Relaxed surfaces of WNb38O40 (P4)

Miller indices refer to the conventional cell with roughly a = 15.2 Å, c = 4.2 Å. A slab's termination, or an adsorbate's site, needn't be the most stable one. Unless it was free, the lattice is the bulk crystal's, which may come from another functional.

A (120) slab (76 Nb, 80 O and 2 W atoms), relaxed in r2SCAN with the first 59 atoms held:
158
Lattice="4.2314 0 0 0 34.0013 0 0 0 28.385" pbc="T T F"
O 2.121 2.621 11.584
Nb 2.115 0.523 11.83
Nb 0.004 17.521 11.846
O 2.121 17.534 11.83
O 4.197 15.444 12.081
Nb 0.006 32.426 12.092
O 2.123 32.428 12.106
Nb 0.01 13.33 12.277
O 2.146 13.344 12.362
Nb 2.117 30.337 12.363
O 4.197 11.231 12.608
Nb 0.011 28.241 12.62
O 2.125 28.247 12.623
O 2.123 9.145 12.877
Nb 0.006 9.159 12.875
Nb 2.114 26.157 12.879
O 0.003 7.061 13.141
Nb 0.01 24.064 13.144
O 2.125 24.065 13.145
Nb 0.011 4.969 13.411
O 2.125 4.972 13.405
Nb 2.114 21.972 13.406
O 0.003 2.878 13.668
Nb 0.015 19.867 13.671
O 2.129 19.88 13.671
Nb 0.015 0.78 13.917
O 2.129 0.78 13.93
Nb 2.115 17.779 13.927
O 2.146 15.69 14.195
Nb 0.01 15.774 14.181
O 0.003 32.692 14.19
W 1.69 13.601 14.451
O 3.693 13.601 14.451
Nb 0.009 30.601 14.451
O 2.123 30.601 14.451
Nb 0.01 11.427 14.721
O 2.146 11.511 14.707
O 0.003 28.51 14.711
Nb 2.115 9.422 14.974
Nb 0.015 26.421 14.984
O 2.129 26.421 14.972
Nb 0.015 7.334 15.231
O 2.129 7.321 15.231
O 0.003 24.323 15.234
Nb 2.114 5.229 15.495
Nb 0.011 22.232 15.491
O 2.125 22.229 15.497
Nb 0.01 3.137 15.758
O 2.125 3.136 15.757
O 0.003 20.14 15.76
Nb 2.114 1.044 16.022
Nb 0.006 18.042 16.026
O 2.123 18.056 16.025
O 4.197 15.97 16.294
Nb 0.011 32.961 16.282
O 2.125 32.955 16.279
O 2.146 13.857 16.54
Nb 2.117 30.866 16.539
O 2.123 28.775 16.796
O 1.405 30.716 6.846
O 3.877 0.026 7.43
O 0 18.859 7.436
O 2.116 16.879 7.685
Nb 0.001 16.907 7.764
W 1.716 33.978 7.806
O 4.23 14.809 7.943
Nb 0.333 32.022 7.906
O 2.179 27.51 7.99
O 2.116 12.777 8.222
Nb 1.995 29.592 8.241
Nb 0.009 12.8 8.32
O 4.23 10.696 8.465
Nb 0.023 27.557 8.514
O 2.115 23.439 8.585
O 2.116 8.625 8.719
Nb 0.004 8.65 8.821
Nb 2.106 25.549 8.792
O 4.229 6.562 8.973
Nb 4.23 23.531 9.005
O 2.112 4.482 9.231
Nb 4.228 4.521 9.336
Nb 0.003 19.298 9.282
Nb 2.114 21.462 9.34
O 2.118 19.394 9.376
O 4.22 2.434 9.487
O 2.222 0.271 9.737
Nb 0.054 0.422 9.696
Nb 2.113 17.251 9.659
Nb 0.006 15.125 9.965
O 4.198 32.178 9.981
O 2.119 15.169 10.063
Nb 0.025 30.077 10.133
Nb 2.109 13.054 10.224
O 2.152 30.018 10.284
Nb 0.006 10.957 10.482
O 2.119 10.973 10.589
O 4.221 27.957 10.555
Nb 2.11 8.876 10.719
Nb 0.001 25.863 10.686
O 2.117 25.838 10.807
Nb 0.003 6.803 10.995
O 2.118 6.806 11.113
O 4.23 23.783 11.05
Nb 2.111 4.705 11.236
Nb 0.009 21.649 11.245
O 2.123 21.715 11.328
Nb 0.018 2.642 11.528
O 4.231 19.613 11.566
Nb 0.009 13.881 16.631
O 4.197 11.742 16.831
Nb 0.008 28.718 16.828
O 2.128 9.645 17.082
Nb 0.013 9.674 17.12
Nb 2.123 26.701 17.156
O 0.002 7.566 17.344
O 2.124 24.59 17.269
Nb 0.009 24.572 17.368
O 2.125 5.49 17.599
Nb 0.009 5.499 17.71
Nb 2.12 22.517 17.659
O 2.122 20.412 17.781
O 0.005 3.404 17.859
Nb 0.007 20.412 17.901
O 2.126 1.312 18.121
Nb 0.011 1.325 18.196
Nb 2.112 18.335 18.162
O 2.123 16.214 18.334
Nb 0.006 16.209 18.416
O 0.005 33.223 18.393
O 2.122 31.154 18.61
Nb 2.114 14.118 18.748
Nb 0.017 12.051 18.849
Nb 0.006 31.127 18.754
O 0.006 29.008 18.931
O 2.132 11.984 19.011
Nb 2.126 9.904 19.084
Nb 0.007 26.848 19.145
O 2.123 26.899 19.162
Nb 0.01 7.819 19.374
O 0.007 24.829 19.415
Nb 2.122 5.741 19.623
Nb 0.006 22.749 19.554
O 2.123 7.868 19.735
O 2.122 22.757 19.656
Nb 0.005 3.659 19.891
O 0.005 20.69 19.928
Nb 0.011 18.645 20.049
Nb 2.122 1.575 20.133
O 2.12 18.615 20.162
O 2.124 3.701 20.271
O 4.23 16.592 20.449
Nb 0.007 33.506 20.418
Nb 0.024 14.618 20.628
Nb 2.122 31.434 20.623
O 2.127 14.477 20.764
O 2.124 33.574 20.8
Nb 0.006 29.445 20.881
O 2.121 29.549 21.335
